Relaxed structures: R-3m CdCN2(01-12) on I-4 Cu2ZnSnS4(100)

3 cells of CdCN2(01-12) on 1 of Cu2ZnSnS4(100), with [01-1-1] along [010]; the film is strained by +2.3% and +1.6% in the plane and −1.8% along its normal. The learned potential PET-MAD placed the film on the substrate, for up to three pairs of terminations. DFT then relaxed up to 6 Å on each side of the interface, with the rest of the substrate held and the rest of the film rigid, and the same atoms of each slab alone.

The strained slab of R-3m CdCN2(01-12) alone (21 C, 21 Cd and 42 N atoms), relaxed in r2SCAN+rVV10:
84
Lattice="5.3958 0 0 0 10.7689 0 0 0 30.24" pbc="T T F"
N 4.119 1.237 6.61
N 4.119 4.827 6.61
N 4.119 8.417 6.61
C 2.927 1.238 6.867
C 2.927 4.828 6.867
C 2.927 8.417 6.867
Cd 0.155 3.033 6.954
Cd 0.155 6.623 6.954
Cd 0.155 10.212 6.954
N 1.715 1.239 7.155
N 1.714 4.829 7.155
N 1.714 8.418 7.155
N 0.053 3.03 9.27
N 0.053 6.62 9.27
N 0.053 10.21 9.27
Cd 1.583 1.241 9.57
C 4.278 3.033 9.637
Cd 1.582 4.83 9.57
C 4.278 6.623 9.637
Cd 1.583 8.42 9.57
C 4.278 10.213 9.637
N 3.103 3.038 10
N 3.103 6.627 10
N 3.103 10.217 10
N 1.308 1.192 11.879
N 1.308 4.781 11.879
N 1.308 8.371 11.879
C 0.174 1.276 12.348
Cd 2.876 3.075 12.349
C 0.174 4.866 12.348
Cd 2.876 6.665 12.349
C 0.174 8.455 12.348
Cd 2.876 10.255 12.349
N 4.435 1.357 12.817
N 4.435 4.946 12.817
N 4.435 8.536 12.817
N 2.519 2.986 14.651
N 2.519 6.576 14.651
N 2.519 10.166 14.651
Cd 4.088 1.28 15.121
C 1.385 3.071 15.12
Cd 4.088 4.87 15.121
C 1.385 6.661 15.12
Cd 4.088 8.46 15.121
C 1.385 10.25 15.12
N 0.25 3.151 15.589
N 0.25 6.741 15.589
N 0.25 10.331 15.589
N 3.731 1.192 17.423
N 3.731 4.781 17.423
N 3.731 8.371 17.423
C 2.597 1.276 17.892
Cd 5.299 3.075 17.893
C 2.597 4.866 17.892
Cd 5.299 6.665 17.893
C 2.597 8.455 17.892
Cd 5.299 10.255 17.893
N 1.461 1.357 18.36
N 1.462 4.946 18.36
N 1.462 8.536 18.36
N 5.058 3.103 20.238
N 5.058 6.692 20.238
N 5.058 10.282 20.238
C 3.881 3.108 20.595
C 3.881 6.697 20.595
C 3.881 10.287 20.595
Cd 1.18 1.311 20.682
Cd 1.18 4.901 20.682
Cd 1.18 8.49 20.682
N 2.709 3.111 20.952
N 2.709 6.7 20.952
N 2.709 10.29 20.952
N 1.069 1.315 23.107
N 1.069 4.904 23.107
N 1.069 8.494 23.107
Cd 2.62 3.11 23.3
Cd 2.62 6.699 23.3
Cd 2.62 10.289 23.3
C 5.249 1.313 23.38
C 5.249 4.903 23.38
C 5.249 8.493 23.38
N 4.056 1.312 23.621
N 4.056 4.902 23.621
N 4.056 8.492 23.621

The interface (21 C, 21 Cd, 18 Cu, 42 N, 36 S, 9 Sn and 9 Zn atoms), relaxed in r2SCAN+rVV10:
156
Lattice="5.3958 0 0 0 10.7689 0 0 0 57.6" pbc="T T F"
S 1.429 9.623 6.721
S 3.938 6.584 6.785
Sn 2.661 8.156 8.034
Cu 0.255 10.191 8.427
Zn 5.148 5.97 8.485
Cu 2.686 2.675 9.253
S 1.24 1.166 9.579
S 4.138 4.163 9.631
S 1.423 6.748 9.729
S 4.058 9.38 9.709
Cu 2.729 5.372 11.006
Cu 0.019 8.05 10.99
Zn 2.709 10.719 11.003
Sn 0.029 2.676 11.094
S 4.102 6.687 12.306
S 1.262 9.462 12.344
S 1.463 4.11 12.44
S 3.975 1.28 12.468
Cu 0 0 13.732
Cu 2.698 2.692 13.732
Zn 0 5.385 13.732
Sn 2.698 8.077 13.732
S 1.393 1.3 15.002
S 3.968 4.085 15.037
S 4.125 9.469 15.125
S 1.305 6.684 15.159
Zn 2.698 0 16.43
Sn 0 2.692 16.43
Cu 2.698 5.385 16.43
Cu 0 8.077 16.43
S 4.091 6.684 17.7
S 1.27 9.469 17.735
S 1.428 4.085 17.823
S 4.003 1.3 17.857
Cu 0 0 19.128
Cu 2.698 2.692 19.128
Zn 0 5.385 19.128
Sn 2.698 8.077 19.128
S 1.393 1.3 20.398
S 3.968 4.085 20.433
S 4.125 9.469 20.52
S 1.305 6.684 20.555
Zn 2.698 0 21.826
Sn 0 2.692 21.826
Cu 2.698 5.385 21.826
Cu 0 8.077 21.826
S 4.091 6.684 23.096
S 1.27 9.469 23.131
S 1.428 4.085 23.218
S 4.003 1.3 23.253
Cu 0 0 24.523
Cu 2.698 2.692 24.523
Zn 0 5.385 24.523
Sn 2.698 8.077 24.523
S 1.436 1.265 25.793
S 3.927 4.115 25.815
S 4.135 9.466 25.92
S 1.293 6.689 25.954
Sn 5.347 2.647 27.133
Cu 2.661 5.367 27.254
Cu 5.384 8.065 27.257
Zn 2.699 10.717 27.279
S 3.987 6.761 28.509
S 1.251 4.128 28.594
S 1.328 9.383 28.566
S 4.157 1.175 28.712
Cu 2.709 2.676 29.07
Zn 0.235 5.902 29.725
Cu 5.157 10.236 29.843
Sn 2.737 8.148 30.206
S 1.55 6.456 31.376
S 3.943 9.643 31.533
N 1.058 0.959 33.762
N 0.972 4.5 33.884
N 1.028 8.176 34.026
C 5.276 0.963 34.09
C 5.175 4.504 34.126
Cd 2.453 2.725 34.217
Cd 2.433 6.327 34.222
C 5.229 8.125 34.247
Cd 2.511 9.933 34.151
N 4.08 0.962 34.432
N 3.957 4.513 34.396
N 4.011 8.076 34.5
N 2.341 2.716 36.528
N 2.325 6.294 36.544
N 2.354 9.946 36.5
Cd 3.895 0.934 36.828
Cd 3.861 4.526 36.833
Cd 3.852 8.124 36.845
C 1.171 2.73 36.898
C 1.155 6.299 36.91
C 1.189 9.932 36.887
N 5.393 2.745 37.267
N 5.375 6.309 37.274
N 0.02 9.916 37.273
N 3.596 0.89 39.142
N 3.596 4.48 39.142
N 3.596 8.069 39.142
C 2.462 0.974 39.611
Cd 5.165 2.774 39.612
C 2.462 4.564 39.611
Cd 5.165 6.363 39.612
C 2.462 8.154 39.611
Cd 5.165 9.953 39.612
N 1.327 1.055 40.08
N 1.327 4.645 40.08
N 1.327 8.234 40.08
N 4.808 2.685 41.914
N 4.808 6.274 41.914
N 4.808 9.864 41.914
Cd 0.98 0.979 42.384
C 3.674 2.769 42.383
Cd 0.98 4.568 42.384
C 3.674 6.359 42.383
Cd 0.98 8.158 42.384
C 3.674 9.948 42.383
N 2.538 2.85 42.852
N 2.538 6.439 42.852
N 2.538 10.029 42.852
N 0.623 0.89 44.686
N 0.623 4.48 44.686
N 0.623 8.069 44.686
C 4.885 0.974 45.155
Cd 2.191 2.774 45.156
C 4.885 4.564 45.155
Cd 2.191 6.363 45.156
C 4.885 8.154 45.155
Cd 2.191 9.953 45.156
N 3.75 1.055 45.624
N 3.75 4.645 45.624
N 3.75 8.234 45.624
N 1.951 2.801 47.501
N 1.951 6.391 47.501
N 1.951 9.98 47.501
Cd 3.468 1.009 47.945
C 0.774 2.806 47.858
Cd 3.468 4.599 47.945
C 0.774 6.396 47.858
Cd 3.468 8.189 47.945
C 0.774 9.985 47.858
N 4.997 2.809 48.215
N 4.997 6.399 48.215
N 4.997 9.988 48.215
N 3.357 1.013 50.37
N 3.357 4.603 50.37
N 3.357 8.192 50.37
C 2.142 1.012 50.643
Cd 4.908 2.808 50.563
C 2.142 4.601 50.643
Cd 4.908 6.398 50.563
C 2.142 8.191 50.643
Cd 4.908 9.988 50.563
N 0.948 1.011 50.885
N 0.948 4.601 50.885
N 0.948 8.19 50.885
